Relaxed point defects in VPO5 (Cc)

Each is one defect in a periodic cell, named by the atoms that it adds and removes. Nearby atoms may have rearranged, and its site needn't be the most stable one. Unless it was free, the lattice is the bulk crystal's, which may come from another functional.

Si in place of one P atom (O50P9SiV10, charge +1), loosely relaxed in r2SCAN:
70
Lattice="-3.2408 6.9433 6.4873 6.8614 3.4717 -6.4663 -4.0002 6.9433 -6.5293" pbc="T T T"
V 1.244 8.805 -9.75
O -0.461 8.662 -8.955
O 2.086 9.308 -8.491
O 0.916 11.787 -7.669
O 2.721 6.918 -7.272
O -1.074 10.319 -7.146
V 3.304 8.535 -6.51
V -0.444 11.949 -6.411
O -0.17 13.777 -6.23
O -0.167 7.007 -6.145
O 1.575 8.733 -5.761
O 5.154 5.228 -5.729
O -2.195 12.19 -5.713
O -3.114 7.998 -5.319
O 4.085 8.019 -5.217
P 0.415 14.733 -5.168
P 4.086 4.324 -5.124
P 0.543 7.877 -5.053
P -3.197 11.228 -5.1
O 0.324 11.464 -5.097
O 2.993 5.233 -4.579
O -0.665 15.647 -4.624
O -0.511 8.799 -4.479
O 4.701 3.496 -3.99
O 1.154 6.967 -3.999
O -2.562 10.373 -4.009
O 1.089 13.939 -4.049
V -1.953 8.745 -3.267
V 1.579 12.274 -3.263
V 1.698 5.328 -3.202
O 1.929 3.514 -2.956
O -1.597 6.925 -3.049
O 1.856 10.445 -2.972
O -1.769 13.927 -3
O -3.673 8.349 -2.69
O -0.019 5.125 -2.488
O 3.561 8.692 -2.546
O -0.143 12.111 -2.53
O -5.156 10.634 -2.419
O -1.247 2.393 -2.011
O -4.823 13.093 -1.974
O 2.5 5.856 -1.929
P -1.088 6.042 -1.897
Si -4.777 9.088 -1.874
O -1.253 9.286 -1.935
P 2.457 9.547 -1.873
P -1.178 13.033 -1.893
P 2.439 2.589 -1.827
O 1.294 1.684 -1.395
O -2.208 5.165 -1.356
O 1.402 8.602 -1.332
O -2.302 12.178 -1.327
O -4.295 10.522 -1.133
O -0.507 6.892 -0.762
O 3.079 10.371 -0.752
V 0.018 1.59 -0.014
V 0.006 8.548 -0.025
V -3.686 12.229 -0.042
O -3.355 6.914 0.234
O 0.199 3.42 0.31
O 0.263 10.372 0.252
O -1.762 8.772 0.645
O -5.437 12.163 0.565
O -2.964 11.475 1.15
P -2.803 7.876 1.296
O 0.74 8.027 1.292
O -3.919 8.736 1.844
O -0.316 5.13 2.058
O -2.119 7.094 2.449
V -1.603 5.584 3.283

Si in place of one P atom (O120P23SiV24, charge -1), relaxed in r2SCAN:
168
Lattice="0.7594 0 13.0166 0 -13.8867 0 10.4819 -6.9433 -6.4453" pbc="T T T"
V 10.48 -12.281 -6.43
O 10.264 -15.557 -4.503
O 10.243 -8.642 -4.483
O 8.342 -13.864 -3.979
O 8.348 -6.913 -3.973
V 8.889 -15.537 -3.178
V 5.251 -12.024 -3.216
V 8.863 -8.553 -3.184
V 5.244 -5.084 -3.208
O 9.056 -17.296 -2.959
O 5.453 -13.847 -2.919
O 9.081 -10.383 -2.899
O 5.465 -6.907 -2.906
O 7.113 -15.651 -2.499
O 7.123 -8.706 -2.492
O 9.668 -14.995 -1.891
O 6.038 -11.498 -1.929
O 9.655 -8.029 -1.901
O 6.022 -4.545 -1.926
Si 9.703 -18.255 -1.81
P 6.082 -14.758 -1.84
P 9.704 -11.291 -1.817
P 6.071 -7.822 -1.818
O 4.998 -15.66 -1.265
O 4.983 -8.746 -1.29
O 8.56 -19.199 -1.188
O 8.628 -12.195 -1.242
O 3.098 -10.457 -0.757
O 3.105 -3.507 -0.753
O 6.724 -13.919 -0.732
O 10.353 -10.451 -0.716
O 6.68 -7.018 -0.681
O 10.385 -17.368 -0.633
V 3.629 -15.751 0.036
V 0.009 -12.274 0.003
V 3.624 -8.812 0.028
V 7.246 -12.286 0.054
V 7.283 -5.364 0.066
O 3.847 -13.929 0.321
O 0.224 -10.456 0.306
O 7.465 -10.453 0.338
O 3.844 -6.986 0.314
O 0.218 -3.508 0.304
O 7.475 -17.4 0.363
O 5.508 -12.129 0.746
O 1.885 -8.653 0.701
O 5.497 -5.17 0.74
O 1.879 -1.707 0.723
O 9.132 -15.576 0.811
O 9.127 -8.652 0.757
O 4.412 -16.28 1.322
O 0.805 -12.817 1.273
O 8.036 -12.809 1.34
O 4.416 -9.336 1.314
O 0.786 -5.864 1.301
P 8.089 -16.49 1.436
P 4.456 -13.016 1.412
P 0.848 -9.542 1.391
P 8.085 -9.547 1.422
P 4.468 -6.071 1.393
O 8.045 -5.868 1.383
P 0.84 -2.603 1.389
O 10.629 -19.057 2.023
O 7.006 -15.586 2.011
O 3.384 -12.109 1.967
O 10.628 -12.11 2.019
O 7.009 -8.641 1.995
O 3.377 -5.18 1.975
O 5.103 -13.861 2.514
O 1.503 -10.37 2.489
O 8.731 -10.38 2.528
O 5.108 -6.913 2.503
O 1.486 -3.441 2.491
O 8.727 -17.328 2.554
V 9.239 -18.968 3.313
V 5.636 -15.495 3.299
V 1.998 -12.029 3.299
V 9.258 -12.021 3.311
V 5.629 -8.545 3.291
V 2.01 -5.088 3.274
O 2.282 -13.876 3.54
O 5.855 -17.329 3.582
O 9.465 -13.848 3.606
O 5.845 -10.378 3.582
O 2.225 -6.912 3.572
O 9.46 -6.918 3.6
O 0.335 -12.232 3.919
O 3.904 -15.683 4.01
O 7.508 -12.178 4
O 3.893 -8.705 3.989
O 7.503 -5.25 4.023
O 0.262 -5.242 3.963
O 10.03 -18.453 4.604
O 6.424 -14.969 4.587
P 2.86 -14.766 4.644
O 2.806 -11.513 4.583
O 10.04 -11.495 4.601
O 6.421 -8.023 4.577
O 2.796 -4.558 4.561
P 10.083 -14.757 4.691
P 6.465 -11.285 4.665
P 2.846 -7.817 4.66
P 10.08 -7.816 4.688
P 6.463 -4.344 4.674
O 5.393 -12.194 5.239
O 1.786 -8.726 5.237
O 5.383 -5.246 5.248
O 1.771 -1.775 5.222
O 9.006 -15.663 5.26
O 9.005 -8.726 5.263
O 7.106 -17.391 5.778
O 3.498 -13.931 5.759
O 10.725 -13.919 5.797
O 7.11 -10.449 5.772
O 3.499 -6.974 5.757
O 10.724 -6.98 5.79
V 4.004 -12.281 6.527
V 0.394 -8.864 6.537
V 4.003 -5.338 6.546
V 0.393 -1.866 6.512
V 7.622 -15.745 6.554
V 7.63 -8.811 6.56
O 0.601 -13.924 6.806
O 7.839 -13.919 6.842
O 4.223 -10.45 6.82
O 0.603 -6.98 6.799
O 4.221 -3.506 6.829
O 7.848 -6.984 6.851
O 2.263 -12.127 7.229
O 5.886 -8.651 7.242
O 2.263 -5.176 7.23
O 9.504 -19.068 7.275
O 5.878 -15.588 7.252
O 9.497 -12.123 7.268
O 8.408 -16.274 7.836
O 4.793 -12.802 7.815
O 1.202 -9.326 7.844
O 8.415 -9.337 7.85
O 4.793 -5.862 7.833
O 1.175 -2.392 7.802
P 4.841 -16.489 7.915
P 1.22 -13.018 7.893
P 8.464 -13.03 7.943
P 4.842 -9.546 7.907
P 1.213 -6.085 7.876
P 8.464 -6.075 7.938
O 3.762 -15.585 8.49
O 7.38 -12.116 8.502
O 3.772 -8.633 8.476
O 7.383 -5.175 8.51
O 1.863 -13.859 8.997
O 5.487 -10.382 9.011
O 1.867 -6.901 8.999
O 5.485 -3.441 9.018
V 2.38 -8.547 9.763
V 2.384 -1.61 9.785
O 2.602 -10.378 10.06
O 2.6 -3.437 10.075
O 4.259 -12.179 10.483
O 0.64 -8.71 10.474
O 4.256 -5.241 10.495
O 0.64 -1.772 10.47
O 3.168 -14.968 11.072
P 3.217 -11.284 11.147
O 3.17 -8.026 11.052
P 3.218 -4.344 11.161
O 2.135 -12.192 11.709
O 2.139 -5.248 11.734

Ti in place of one V atom (O50P10TiV9, charge +1), loosely relaxed in r2SCAN:
70
Lattice="-3.2408 6.9433 6.4873 6.8614 3.4717 -6.4663 -4.0002 6.9433 -6.5293" pbc="T T T"
O 0.656 10.394 -10.406
V 1.296 8.743 -9.697
O -0.436 8.608 -9.009
O 2.087 9.278 -8.419
P -1.432 9.562 -8.371
O 1.008 12.126 -7.807
O 2.774 6.854 -7.258
O -0.812 10.401 -7.263
V 3.253 8.548 -6.485
V -0.338 12.058 -6.485
O -0.114 6.89 -6.233
O -0.128 13.888 -6.234
O 1.518 8.693 -5.776
O -2.049 12.199 -5.768
O 5.231 5.3 -5.417
O 0.426 4.545 -5.187
O 4.071 8.021 -5.221
O -4.301 8.165 -5.222
P -3.159 11.304 -5.202
O 0.485 11.565 -5.191
P 0.462 7.8 -5.129
P 0.474 14.783 -5.131
P 4.034 4.259 -4.974
O -0.665 8.678 -4.603
O 2.984 5.245 -4.543
O -0.614 15.665 -4.54
O -2.563 10.367 -4.14
O 1.096 6.974 -4.004
O 1.102 13.899 -4.036
V 1.579 12.226 -3.346
V 1.596 5.34 -3.209
V -1.973 8.848 -3.231
O 1.795 10.405 -3.088
O -5.352 10.454 -2.988
O -1.749 13.885 -2.955
O 1.893 3.498 -2.912
O -1.763 7.015 -2.947
O -0.133 5.168 -2.552
O 3.474 8.605 -2.633
O -0.122 12.072 -2.58
O -3.679 8.671 -2.483
O -1.272 2.32 -1.987
O -1.149 9.41 -1.988
P 2.431 9.506 -1.99
O -4.863 12.804 -1.978
O 2.388 5.87 -1.93
P -1.166 6.078 -1.879
P -4.76 9.563 -1.88
P -1.137 12.97 -1.865
O 1.358 8.626 -1.365
O -2.242 5.162 -1.33
O -2.221 12.069 -1.305
O 1.517 1.682 -1.234
O 3.054 10.414 -0.943
O -0.504 6.887 -0.761
O -4.16 10.4 -0.748
Ti -0.139 1.801 -0.465
V 0.038 8.527 -0.023
V -3.594 12.015 0.01
O 0.224 3.586 0.163
O -3.373 6.91 0.272
O 0.348 10.399 0.302
O -1.7 8.722 0.685
O -5.341 12.23 0.725
P -2.742 7.817 1.348
O 0.826 8.002 1.257
O -3.827 8.731 1.926
O -0.194 5.271 1.972
O -2.109 6.993 2.465
V -1.594 5.332 3.236

Ti in place of one V atom (O50P10TiV9, charge +3, atomic moments summing to 1.7 μB), loosely relaxed in r2SCAN:
70
Lattice="-3.2408 6.9433 6.4873 6.8614 3.4717 -6.4663 -4.0002 6.9433 -6.5293" pbc="T T T"
O 0.613 10.41 -10.365
V 1.301 8.725 -9.699
O -0.425 8.57 -9.025
O 2.089 9.269 -8.426
P -1.392 9.571 -8.423
O 1.03 12.156 -7.783
O 2.831 6.857 -7.272
O -0.772 10.383 -7.296
V 3.274 8.541 -6.474
V -0.338 12.032 -6.504
O -0.179 6.892 -6.19
O -0.189 13.88 -6.235
O 1.505 8.638 -5.815
O -2.066 12.158 -5.817
O 5.217 5.177 -5.503
O 0.41 4.534 -5.184
O 4.078 8.026 -5.198
O -4.439 8.117 -5.232
O 0.47 11.56 -5.192
P 0.438 14.776 -5.152
P 0.443 7.795 -5.103
P -3.149 11.308 -5.146
P 3.916 4.215 -4.919
O -0.651 8.718 -4.584
O -0.609 15.707 -4.565
O 2.982 5.311 -4.524
O -2.534 10.405 -4.075
O 1.069 13.895 -4.055
O 1.073 6.989 -3.967
V 1.572 12.224 -3.414
V 1.593 5.363 -3.183
V -1.943 8.852 -3.194
O 1.833 10.427 -3.072
O 1.936 3.512 -2.954
O -1.733 7.013 -2.951
O -5.352 10.458 -3.01
O -1.704 13.873 -2.978
O -3.697 8.645 -2.554
O -0.089 12.054 -2.56
O -0.126 5.142 -2.532
O 3.505 8.634 -2.549
O -1.23 2.378 -2.062
O -4.822 12.805 -1.975
O 2.386 5.874 -1.899
P -1.153 6.072 -1.877
O -1.153 9.396 -1.928
P 2.45 9.542 -1.947
P -4.743 9.564 -1.918
P -1.095 12.978 -1.872
O 1.515 1.717 -1.296
O -2.233 5.172 -1.31
O 1.373 8.679 -1.311
O -2.189 12.124 -1.256
O 3.047 10.494 -0.901
O -0.472 6.869 -0.758
O -4.085 10.382 -0.803
Ti -0.14 1.907 -0.629
V 0.043 8.49 -0.011
V -3.588 11.993 0.001
O 0.204 3.515 0.266
O -3.404 6.897 0.282
O 0.248 10.397 0.344
O -5.36 12.171 0.644
O -1.709 8.691 0.673
P -2.75 7.803 1.348
O 0.837 7.997 1.278
O -3.849 8.735 1.888
O -0.187 5.297 1.976
O -2.136 7.001 2.487
V -1.588 5.349 3.256

Ti in place of one V atom (O50P10TiV9, atomic moments summing to 0.8 μB), loosely relaxed in r2SCAN:
70
Lattice="-3.2408 6.9433 6.4873 6.8614 3.4717 -6.4663 -4.0002 6.9433 -6.5293" pbc="T T T"
O 0.684 10.41 -10.501
V 1.264 8.793 -9.732
O -0.469 8.627 -9.031
O 2.046 9.325 -8.446
O 0.99 12.135 -7.819
O -0.849 10.393 -7.276
O 2.737 6.891 -7.25
V 3.252 8.545 -6.474
V -0.359 12.04 -6.488
O -0.137 6.892 -6.232
O -0.133 13.867 -6.209
O 1.514 8.689 -5.768
O -2.084 12.215 -5.789
O 5.139 5.214 -5.653
O 0.416 4.536 -5.227
O 4.066 8.028 -5.201
O 0.444 11.518 -5.207
P 4.053 4.312 -5.074
P 0.454 7.795 -5.131
O -3.161 8.049 -5.131
P -3.155 11.331 -5.143
P 0.476 14.768 -5.115
O -0.646 8.705 -4.601
O 2.966 5.215 -4.513
O -0.608 15.671 -4.548
O 1.074 6.961 -4.01
O -2.509 10.49 -4.034
O 1.11 13.923 -4.006
V -2.025 8.817 -3.305
V 1.6 5.321 -3.218
V 1.633 12.272 -3.246
O -1.784 6.974 -2.981
O -5.39 10.462 -3.02
O 1.843 10.453 -2.984
O -1.748 13.913 -2.969
O 1.838 3.481 -2.91
O -3.763 8.638 -2.604
O 3.476 8.621 -2.58
O -0.14 5.154 -2.545
O -0.096 12.111 -2.536
O -1.183 2.353 -1.955
O -1.231 9.312 -1.999
O -4.868 12.799 -1.973
O 2.383 5.859 -1.935
P -1.178 6.073 -1.895
P 2.446 9.517 -1.902
P -4.786 9.552 -1.93
P -1.145 13.004 -1.876
P 2.51 2.602 -1.841
O 1.341 8.629 -1.352
O -2.255 5.166 -1.318
O -2.23 12.097 -1.325
O 1.458 1.685 -1.224
O -0.527 6.901 -0.786
O -4.131 10.38 -0.823
O 3.074 10.357 -0.802
Ti -0.087 1.695 -0.142
V -0.002 8.549 -0.027
V -3.609 12.01 -0.025
O 0.208 3.535 0.291
O -3.407 6.904 0.286
O 0.225 10.383 0.287
O -1.741 8.708 0.687
O -5.339 12.188 0.693
O 0.799 8.027 1.252
P -2.779 7.819 1.358
O -3.856 8.736 1.925
O -0.203 5.315 1.989
O -2.145 6.996 2.479
V -1.617 5.345 3.242

Ti in place of one V atom (O50P10TiV9, charge +2, atomic moments summing to 0.9 μB), loosely relaxed in r2SCAN:
70
Lattice="-3.2408 6.9433 6.4873 6.8614 3.4717 -6.4663 -4.0002 6.9433 -6.5293" pbc="T T T"
O 0.709 10.451 -10.515
V 1.241 8.798 -9.766
O -0.494 8.616 -9.052
O 2.033 9.307 -8.478
O 1.091 12.08 -7.806
O 2.745 6.895 -7.289
O -0.864 10.387 -7.308
V -0.3 12.012 -6.577
V 3.25 8.537 -6.514
O -0.14 13.84 -6.27
O -0.195 6.922 -6.164
O 5.122 5.174 -5.799
O 1.514 8.696 -5.787
O -2.094 12.198 -5.821
O 4.091 8.024 -5.257
O -3.252 8.965 -5.35
O 0.433 4.562 -5.19
O 0.429 11.525 -5.224
P 0.439 14.746 -5.162
P 4.052 4.315 -5.106
P 0.462 7.831 -5.104
P -2.947 11.491 -4.823
O 3 5.266 -4.568
O -0.628 15.654 -4.588
O -0.609 8.767 -4.522
O 1.043 13.84 -4.055
O 1.099 6.999 -3.987
O -2.282 10.707 -3.744
V 1.498 12.191 -3.382
V 1.656 5.365 -3.236
V -1.883 8.85 -3.137
O 1.891 3.527 -2.994
O 1.715 10.345 -3.04
O -5.389 10.429 -3.01
O -1.767 13.898 -3.008
O -1.701 7.03 -2.936
O 3.382 8.5 -2.674
O -3.662 8.713 -2.616
O -0.074 5.179 -2.491
O -0.142 12.083 -2.545
O -1.255 2.276 -2.033
O 2.481 5.84 -1.951
P 2.326 9.368 -2.016
O -5.003 12.788 -1.955
P 2.496 2.625 -1.911
P -1.143 6.062 -1.853
P -4.727 9.566 -1.915
P -1.179 13.019 -1.889
O -1.138 9.316 -1.816
O -2.26 5.147 -1.382
O 1.356 1.783 -1.333
O 1.303 8.509 -1.334
O -2.267 12.147 -1.296
O 3.051 10.236 -0.931
O -4.12 10.4 -0.799
O -0.57 6.858 -0.681
Ti -0.34 1.556 -0.575
V -3.598 12.036 0.021
V -0.028 8.508 0.055
O -3.398 6.9 0.223
O 0.213 10.337 0.3
O 0.409 3.252 0.735
O -5.348 12.168 0.716
O -1.755 8.702 0.771
P -2.81 7.77 1.345
O 0.801 8.01 1.325
O -3.932 8.653 1.907
O -0.186 5.311 2.031
O -2.217 6.928 2.476
V -1.702 5.298 3.255

Ti in place of one V atom (O120P24TiV23, charge -1), loosely relaxed in r2SCAN:
168
Lattice="0.7594 0 13.0166 0 -13.8867 0 10.4819 -6.9433 -6.4453" pbc="T T T"
O 10.239 -8.645 -4.489
O 10.269 -15.525 -4.443
O 8.342 -13.839 -3.974
O 8.304 -6.931 -3.964
V 8.887 -15.477 -3.182
V 5.264 -12.006 -3.223
V 8.859 -8.543 -3.196
V 5.239 -5.085 -3.201
O 9.086 -17.301 -2.891
O 5.473 -13.84 -2.934
O 9.078 -10.382 -2.912
O 5.456 -6.913 -2.909
O 7.124 -15.65 -2.512
O 7.12 -8.722 -2.485
O 9.653 -14.954 -1.881
P 6.086 -14.753 -1.851
O 6.059 -11.483 -1.941
O 9.65 -8.02 -1.91
O 6.028 -4.555 -1.917
P 9.699 -18.222 -1.812
P 9.701 -11.283 -1.829
P 6.081 -7.819 -1.827
O 5.002 -15.653 -1.278
O 8.632 -12.197 -1.255
O 5.005 -8.723 -1.258
O 8.608 -19.116 -1.239
O 3.124 -10.429 -0.76
O 3.105 -3.5 -0.759
O 10.337 -17.382 -0.7
O 6.734 -13.921 -0.743
O 10.347 -10.451 -0.722
O 6.73 -6.977 -0.727
V 3.628 -15.74 0.03
V 7.261 -12.287 0.046
V 3.624 -8.807 0.045
V 0.009 -5.333 0.009
Ti 0.063 -12.301 0.089
V 7.247 -5.333 0.055
O 7.465 -17.391 0.348
O 3.855 -13.92 0.323
O 7.476 -10.455 0.335
O 0.241 -10.374 0.321
O 3.859 -6.965 0.308
O 0.228 -3.505 0.296
O 5.529 -12.13 0.727
O 5.505 -5.162 0.748
O 1.887 -1.707 0.721
O 9.126 -15.589 0.779
O 1.913 -8.602 0.756
O 9.129 -8.65 0.76
O 4.418 -16.273 1.312
O 8.05 -12.811 1.333
O 4.423 -9.33 1.328
O 0.796 -5.856 1.297
O 8.031 -5.866 1.341
P 8.088 -16.494 1.439
P 4.478 -13.009 1.407
P 0.851 -9.508 1.403
P 8.089 -9.547 1.421
P 4.466 -6.069 1.4
P 0.841 -2.596 1.385
O 0.915 -12.736 1.476
O 10.62 -19.061 2.013
O 7.01 -15.585 2.008
O 3.444 -12.08 1.984
O 10.627 -12.11 2.021
O 7.01 -8.641 1.992
O 3.386 -5.165 1.978
O 8.729 -17.333 2.539
O 5.127 -13.859 2.504
O 8.731 -10.385 2.527
O 1.505 -10.312 2.535
O 5.109 -6.904 2.508
O 1.485 -3.437 2.49
V 1.954 -12.041 3.18
V 9.251 -18.988 3.328
V 5.63 -15.494 3.3
V 9.247 -12.025 3.315
V 5.623 -8.552 3.284
V 2.009 -5.076 3.271
O 2.216 -13.889 3.525
O 5.845 -17.327 3.588
O 9.468 -13.852 3.61
O 5.844 -10.378 3.57
O 2.222 -6.905 3.563
O 9.471 -6.918 3.621
O 3.89 -15.66 3.982
O 0.237 -12.185 3.985
O 7.5 -12.182 3.995
O 3.882 -8.706 3.984
O 0.263 -5.236 3.954
O 7.5 -5.246 4.016
O 2.752 -11.557 4.505
O 10.037 -18.446 4.602
O 6.417 -14.969 4.589
P 2.833 -14.757 4.622
O 10.032 -11.499 4.602
O 6.41 -8.027 4.57
P 2.839 -7.813 4.648
O 2.793 -4.55 4.559
P 10.09 -14.76 4.694
P 6.455 -11.286 4.659
P 10.089 -7.84 4.711
P 6.464 -4.344 4.674
O 5.373 -12.195 5.213
O 1.764 -8.717 5.224
O 8.977 -8.75 5.233
O 5.383 -5.248 5.248
O 1.765 -1.784 5.213
O 9.01 -15.664 5.264
O 3.476 -13.926 5.737
O 7.109 -17.395 5.78
O 10.734 -13.922 5.798
O 7.091 -10.457 5.77
O 10.727 -7.058 5.824
O 3.484 -6.974 5.752
V 3.987 -12.275 6.503
V 0.384 -8.81 6.521
V 7.628 -8.807 6.549
V 4.002 -5.336 6.54
V 0.392 -1.867 6.505
V 7.629 -15.755 6.561
O 0.6 -13.928 6.799
O 7.848 -13.924 6.844
O 4.206 -10.445 6.804
O 0.598 -6.977 6.807
O 4.221 -3.509 6.831
O 7.823 -6.993 6.853
O 2.25 -12.121 7.217
O 5.869 -8.646 7.223
O 2.256 -5.175 7.224
O 9.465 -19.061 7.315
O 5.883 -15.597 7.256
O 9.506 -12.12 7.262
O 8.421 -16.274 7.847
O 4.78 -12.796 7.788
O 1.173 -9.336 7.806
O 8.413 -9.333 7.838
O 4.78 -5.867 7.828
O 1.179 -2.396 7.789
P 4.838 -16.489 7.92
P 1.215 -13.019 7.886
P 8.463 -13.015 7.929
P 4.835 -9.544 7.889
P 1.22 -6.075 7.892
P 8.442 -6.074 7.939
O 3.758 -15.582 8.482
O 7.384 -12.102 8.482
O 3.761 -8.634 8.466
O 7.335 -5.197 8.518
O 1.862 -13.859 8.988
O 5.491 -10.375 8.991
O 1.867 -6.908 8.996
O 5.476 -3.44 9.027
V 2.396 -8.556 9.78
V 2.37 -1.612 9.779
O 2.629 -10.367 10.064
O 2.6 -3.442 10.066
O 0.628 -1.793 10.44
O 4.302 -12.152 10.474
O 0.648 -8.71 10.473
O 4.252 -5.246 10.496
O 3.155 -14.97 11.067
O 3.178 -8.023 11.066
P 3.24 -11.284 11.156
P 3.218 -4.339 11.156
O 2.193 -12.2 11.705
O 2.14 -5.246 11.729

Zr in place of one V atom (O50P10V9Zr, charge -1), loosely relaxed in r2SCAN:
70
Lattice="-3.2408 6.9433 6.4873 6.8614 3.4717 -6.4663 -4.0002 6.9433 -6.5293" pbc="T T T"
V 1.292 8.854 -9.781
O -0.411 8.676 -9.076
O 2.077 9.392 -8.501
O 0.979 12.147 -7.808
O 2.727 6.895 -7.268
O -0.871 10.402 -7.287
V 3.283 8.521 -6.485
V -0.368 12.04 -6.49
O -0.158 6.939 -6.18
O -0.101 13.877 -6.236
O 4.965 5.279 -5.78
O 1.562 8.675 -5.773
O -2.049 12.271 -5.729
O 0.403 4.554 -5.224
O 4.118 8.009 -5.223
O 0.44 11.506 -5.218
P 3.98 4.337 -5.15
P 0.486 7.83 -5.095
P -3.115 11.387 -5.061
P 0.487 14.762 -5.125
O -3.002 8.1 -4.895
O -0.607 15.67 -4.586
O 2.895 5.213 -4.545
O -0.505 8.799 -4.505
O 4.681 3.497 -4.071
O 1.095 6.962 -3.992
O 1.103 13.914 -4.015
O -2.46 10.557 -3.947
V -2.039 8.788 -3.35
V 1.608 12.23 -3.252
V 1.603 5.332 -3.205
O 1.888 3.507 -2.957
O -1.75 6.918 -2.999
O 1.828 10.416 -2.983
O -5.36 10.468 -3.002
O -1.734 13.954 -2.991
O 3.438 8.557 -2.651
O -0.114 5.126 -2.517
O -3.741 8.654 -2.489
O -0.13 12.11 -2.547
O -1.198 2.331 -1.993
O -1.245 9.21 -1.976
P 2.53 2.609 -1.887
O 2.404 5.855 -1.922
P -1.176 6.043 -1.897
P 2.418 9.436 -1.927
P -4.777 9.565 -1.888
O -4.949 12.817 -1.929
P -1.165 13.03 -1.901
O 1.498 1.66 -1.363
O 1.285 8.557 -1.425
O -2.259 5.12 -1.348
O -2.276 12.157 -1.34
O 3.064 10.176 -0.784
O -4.171 10.425 -0.776
O -0.565 6.845 -0.747
V -0.054 8.546 -0.086
V -3.622 12.055 -0.009
Zr 0.054 1.556 0.081
O 0.141 10.378 0.236
O -3.388 6.879 0.263
O 0.252 3.602 0.384
O -1.769 8.702 0.698
O -5.338 12.217 0.717
O 0.785 8.062 1.189
P -2.799 7.8 1.351
O -3.895 8.703 1.898
O -0.157 5.378 2.084
O -2.177 6.979 2.478
V -1.627 5.339 3.256

Zr in place of one V atom (O50P10V9Zr, charge +1), loosely relaxed in r2SCAN:
70
Lattice="-3.2408 6.9433 6.4873 6.8614 3.4717 -6.4663 -4.0002 6.9433 -6.5293" pbc="T T T"
V 1.278 8.842 -9.799
O -0.445 8.655 -9.147
O 2.029 9.37 -8.496
O 1.062 12.104 -7.787
O 2.719 6.927 -7.281
O -0.83 10.377 -7.334
V 3.247 8.552 -6.522
V -0.33 12.012 -6.54
O -0.137 13.85 -6.248
O -0.211 6.966 -6.149
O 4.952 5.263 -5.833
O 1.532 8.705 -5.764
O -2.093 12.169 -5.802
O -3.51 10.138 -5.727
O 4.121 8.033 -5.287
O 0.402 4.57 -5.215
O 0.415 11.507 -5.214
P 0.466 14.747 -5.152
P 3.979 4.336 -5.133
P 0.469 7.851 -5.083
O -3.138 8.811 -5.137
P -2.967 11.398 -4.844
O 2.901 5.23 -4.558
O -0.591 15.686 -4.593
O -0.536 8.819 -4.463
O 4.716 3.535 -4.052
O 1.092 6.987 -3.985
O 1.079 13.871 -4.044
O -2.271 10.74 -3.682
V 1.564 12.217 -3.303
V 1.607 5.358 -3.212
V -1.909 8.891 -3.169
O 1.866 3.528 -2.979
O -1.727 7.039 -2.991
O -5.381 10.41 -3.021
O 1.773 10.378 -2.987
O -1.725 13.935 -3.029
O 3.359 8.457 -2.75
O -0.124 5.182 -2.509
O -3.66 8.702 -2.527
O -0.117 12.113 -2.516
O -1.193 2.318 -2.023
P 2.336 9.311 -2.015
O -5.032 12.769 -1.98
P 2.541 2.622 -1.943
O 2.437 5.839 -1.929
P -1.197 6.083 -1.897
P -4.742 9.567 -1.894
P -1.17 13.049 -1.902
O -1.173 9.326 -1.823
O 1.482 1.692 -1.4
O -2.317 5.166 -1.432
O 1.226 8.468 -1.443
O -2.282 12.2 -1.316
O 3.054 10.017 -0.849
O -4.15 10.442 -0.796
O -0.633 6.859 -0.708
Zr -0.184 1.457 -0.353
V -0.042 8.507 0.003
V -3.615 12.071 0
O -3.401 6.91 0.218
O 0.171 10.33 0.274
O -5.354 12.202 0.704
O -1.749 8.697 0.777
O 0.836 8.006 1.24
P -2.814 7.776 1.346
O -3.926 8.667 1.9
O -0.177 5.282 2.021
O -2.222 6.917 2.462
V -1.699 5.272 3.214

Zr in place of one V atom (O50P10V9Zr, charge +3), loosely relaxed in r2SCAN:
70
Lattice="-3.2408 6.9433 6.4873 6.8614 3.4717 -6.4663 -4.0002 6.9433 -6.5293" pbc="T T T"
O 0.742 10.457 -10.444
V 1.394 8.725 -9.748
O -0.361 8.556 -9.047
O 5.416 5.818 -8.555
O 2.191 9.257 -8.477
O 1.014 12.143 -7.793
O -0.898 10.482 -7.479
O 2.769 6.796 -7.301
V -0.398 12.098 -6.564
V 3.274 8.485 -6.549
O -0.171 13.9 -6.285
O -0.183 6.934 -6.208
O 1.493 8.732 -5.897
O -2.14 12.169 -5.838
O 4.05 7.973 -5.253
O 0.359 11.54 -5.258
O 0.542 4.662 -5.187
P 0.413 7.931 -5.21
P 0.468 14.768 -5.173
O -3.346 8.074 -5.053
P -3.183 11.397 -5.03
O -4.536 8.489 -4.92
P 3.436 3.939 -4.558
O -0.686 8.788 -4.626
O -0.598 15.708 -4.617
O 3.113 5.418 -4.527
O 0.997 13.828 -4.084
O 1.106 7.191 -4.002
O -2.534 10.428 -4.043
O 2.305 3.517 -3.397
V 1.449 12.133 -3.444
V 1.6 5.638 -3.326
V -1.955 8.821 -3.169
O 1.752 10.351 -3.044
O -1.691 13.883 -3.029
O -1.691 6.987 -2.941
O -5.311 10.493 -2.934
O -0.033 5.152 -2.587
O -0.217 11.975 -2.628
O 3.426 8.563 -2.518
O -3.657 8.679 -2.436
P 2.647 2.637 -2.056
O 2.388 5.991 -1.984
P -1.121 6.011 -1.888
O -1.145 9.362 -1.913
P 2.363 9.464 -1.919
P -1.165 12.943 -1.911
P -4.733 9.58 -1.831
O -4.989 12.885 -1.848
O 1.338 1.974 -1.712
O -2.18 5.058 -1.376
O -2.324 12.127 -1.369
O 1.27 8.639 -1.267
O 2.95 10.386 -0.839
O -0.501 6.788 -0.719
O -4.131 10.398 -0.686
Zr -0.255 1.903 -0.566
V -0.033 8.418 0.043
V -3.573 12.039 0.025
O -3.386 6.83 0.201
O 0.011 3.629 0.463
O 0.018 10.316 0.548
O -1.773 8.618 0.722
O -5.305 12.197 0.756
P -2.835 7.716 1.33
O 0.806 7.937 1.308
O -3.961 8.621 1.858
O -0.123 5.412 2.199
O -2.254 6.914 2.489
V -1.642 5.36 3.352
